Relaxed structures from a DFT study of Cu on C's site in C (Fd-3m)

They can include metastable forms, forms that only their symmetry keeps from distorting, and reference structures, such as a clean host or a free molecule. Many lattices were held, and may come from another functional. Learned potentials proposed many of the starting structures, and made any amorphous part.

A supercell with the defect (215 C and 1 Cu atoms, charge +1), relaxed in HSE06:
216
Lattice="0 0 10.6793 0 -10.6793 0 10.6793 0 0" pbc="T T T"
C 4.132 -6.841 0.279
C 2.104 -4.729 0.285
C 0.442 -10.236 0.445
C 4.007 -10.24 0.443
C 7.57 -10.239 0.443
C 2.229 -8.469 0.443
C 5.807 -8.482 0.436
C 9.345 -8.455 0.446
C 7.566 -6.676 0.444
C 5.782 -4.9 0.449
C 9.343 -4.893 0.444
C 0.423 -3.088 0.437
C 4.001 -3.099 0.443
C 7.564 -3.115 0.445
C 2.223 -1.329 0.443
C 5.788 -1.333 0.444
C 9.339 -1.331 0.443
C 0.448 -6.669 0.45
C 3.115 -9.353 1.335
C 6.685 -9.355 1.335
C 10.226 -9.353 1.335
C 1.326 -7.588 1.343
C 4.908 -7.592 1.326
C 8.455 -7.565 1.335
Cu 3.113 -5.794 1.326
C 6.674 -5.785 1.334
C 10.235 -5.784 1.335
C 1.323 -3.978 1.327
C 4.902 -3.983 1.341
C 8.454 -4.004 1.335
C 3.114 -2.216 1.335
C 6.682 -2.216 1.334
C 10.225 -2.214 1.335
C 1.332 -0.445 1.335
C 4.897 -0.445 1.335
C 8.454 -0.445 1.335
C 2.223 -10.239 2.227
C 5.788 -10.238 2.225
C 9.339 -10.238 2.227
C 0.425 -8.479 2.234
C 4.002 -8.47 2.226
C 7.565 -8.455 2.224
C 5.782 -6.671 2.219
C 9.343 -6.675 2.226
C 0.447 -4.899 2.221
C 7.565 -4.894 2.225
C 2.226 -3.099 2.227
C 5.803 -3.091 2.233
C 9.344 -3.114 2.224
C 0.441 -1.332 2.226
C 4.006 -1.33 2.227
C 7.569 -1.332 2.226
C 2.104 -6.834 2.391
C 4.117 -4.738 2.382
C 1.331 -9.357 3.123
C 4.896 -9.35 3.117
C 8.452 -9.345 3.116
C 6.672 -7.564 3.114
C 10.227 -7.569 3.12
C 1.323 -5.792 3.142
C 4.902 -5.779 3.137
C 8.454 -5.785 3.115
C 6.68 -4.001 3.119
C 10.237 -4.005 3.114
C 1.333 -2.219 3.117
C 4.898 -2.213 3.122
C 8.456 -2.224 3.116
C 3.115 -0.445 3.118
C 6.678 -0.444 3.117
C 10.231 -0.446 3.117
C 3.109 -7.605 3.156
C 3.118 -3.966 3.154
C 0.44 -10.241 4.01
C 4.006 -10.238 4.009
C 7.564 -10.234 4.006
C 2.22 -8.49 4.041
C 5.783 -8.455 4.004
C 9.339 -8.458 4.008
C 0.423 -6.683 4.032
C 4.001 -6.677 4.021
C 7.564 -6.674 4.005
C 2.226 -4.893 4.021
C 5.803 -4.886 4.028
C 9.344 -4.895 4.005
C 0.446 -3.115 4.005
C 4.009 -3.081 4.039
C 7.568 -3.112 4.008
C 2.223 -1.331 4.009
C 5.789 -1.329 4.009
C 9.344 -1.336 4.006
C 3.115 -9.361 4.911
C 6.675 -9.345 4.894
C 10.231 -9.346 4.897
C 1.33 -7.572 4.908
C 4.896 -7.567 4.9
C 8.452 -7.566 4.895
C 3.114 -5.785 4.904
C 6.682 -5.785 4.903
C 10.225 -5.784 4.905
C 1.333 -4.003 4.9
C 4.898 -3.997 4.907
C 8.456 -4.004 4.895
C 3.114 -2.209 4.91
C 6.677 -2.223 4.896
C 10.233 -2.225 4.895
C 1.332 -0.446 4.898
C 4.897 -0.444 4.897
C 8.454 -0.445 4.895
C 2.223 -10.242 5.792
C 5.787 -10.234 5.784
C 9.343 -10.235 5.786
C 0.44 -8.459 5.792
C 4.006 -8.459 5.788
C 7.565 -8.456 5.784
C 2.223 -6.677 5.791
C 5.788 -6.676 5.787
C 9.339 -6.676 5.789
C 0.441 -4.894 5.788
C 4.006 -4.893 5.79
C 7.569 -4.893 5.788
C 2.223 -3.111 5.789
C 5.789 -3.111 5.791
C 9.344 -3.114 5.784
C 0.443 -1.335 5.784
C 4.006 -1.328 5.791
C 7.566 -1.334 5.786
C 1.332 -9.348 6.676
C 4.897 -9.348 6.673
C 8.455 -9.345 6.675
C 3.115 -7.568 6.675
C 6.678 -7.567 6.673
C 10.231 -7.566 6.676
C 1.332 -5.785 6.675
C 4.897 -5.785 6.674
C 8.454 -5.785 6.674
C 3.115 -4.002 6.675
C 6.677 -4.003 6.675
C 10.231 -4.003 6.674
C 1.332 -2.221 6.673
C 4.897 -2.222 6.676
C 8.454 -2.224 6.675
C 3.115 -0.446 6.674
C 6.676 -0.445 6.674
C 10.233 -0.445 6.675
C 0.443 -10.234 7.565
C 4.006 -10.242 7.557
C 7.566 -10.235 7.563
C 2.224 -8.459 7.561
C 5.79 -8.46 7.557
C 9.344 -8.456 7.565
C 0.442 -6.675 7.562
C 4.007 -6.677 7.559
C 7.57 -6.677 7.56
C 2.223 -4.892 7.559
C 5.788 -4.894 7.561
C 9.339 -4.893 7.561
C 0.44 -3.11 7.558
C 4.006 -3.111 7.56
C 7.564 -3.114 7.565
C 2.223 -1.328 7.557
C 5.787 -1.336 7.564
C 9.343 -1.334 7.563
C 3.115 -9.361 8.438
C 4.9 -7.573 8.44
C 3.115 -5.785 8.446
C 6.684 -5.785 8.444
C 10.226 -5.785 8.445
C 1.331 -3.996 8.442
C 4.896 -4.003 8.449
C 3.115 -2.209 8.438
C 6.678 -9.347 8.452
C 10.234 -9.344 8.455
C 1.334 -7.566 8.45
C 8.457 -7.566 8.454
C 8.452 -4.003 8.454
C 6.675 -2.225 8.454
C 10.231 -2.223 8.453
C 1.332 -0.443 8.451
C 4.898 -0.447 8.451
C 8.455 -0.445 8.454
C 2.224 -10.238 9.34
C 5.79 -10.241 9.339
C 9.345 -10.233 9.344
C 0.447 -8.454 9.345
C 4.01 -8.491 9.308
C 7.57 -8.458 9.341
C 2.229 -6.676 9.33
C 5.807 -6.684 9.317
C 9.345 -6.674 9.344
C 0.425 -4.885 9.32
C 4.002 -4.893 9.329
C 7.565 -4.895 9.344
C 2.22 -3.079 9.309
C 5.784 -3.115 9.344
C 9.339 -3.111 9.341
C 0.44 -1.328 9.34
C 4.006 -1.331 9.34
C 7.565 -1.336 9.343
C 4.9 -9.358 10.226
C 1.334 -9.349 10.233
C 8.457 -9.345 10.233
C 3.122 -7.606 10.192
C 6.683 -7.57 10.229
C 10.238 -7.563 10.236
C 1.326 -5.777 10.211
C 4.908 -5.793 10.207
C 8.455 -5.785 10.234
C 3.109 -3.963 10.194
C 6.672 -4.006 10.235
C 10.227 -3.999 10.23
C 1.33 -2.211 10.226
C 4.896 -2.22 10.232
C 8.452 -2.224 10.233
C 3.115 -0.445 10.231
C 6.678 -0.447 10.232
C 10.231 -0.443 10.232
